Relaxed structures: bilayer Nb3Br8

The layers stand free in vacuum.

One layer alone (8 Br and 3 Nb atoms), relaxed in r2SCAN+rVV10:
11
Lattice="7.0844 0 0 -3.5422 6.1353 0 0 0 25.92" pbc="T T F"
Br 0 2.037 14.556
Br -1.778 5.117 14.556
Br 1.778 5.117 14.556
Br 3.542 2.045 14.907
Nb 1.43 0.826 16.317
Nb 5.654 0.826 16.317
Nb 3.542 4.484 16.317
Br -1.744 3.083 17.749
Br 1.744 3.083 17.749
Br 0 6.104 17.749
Br 0 0 18.305
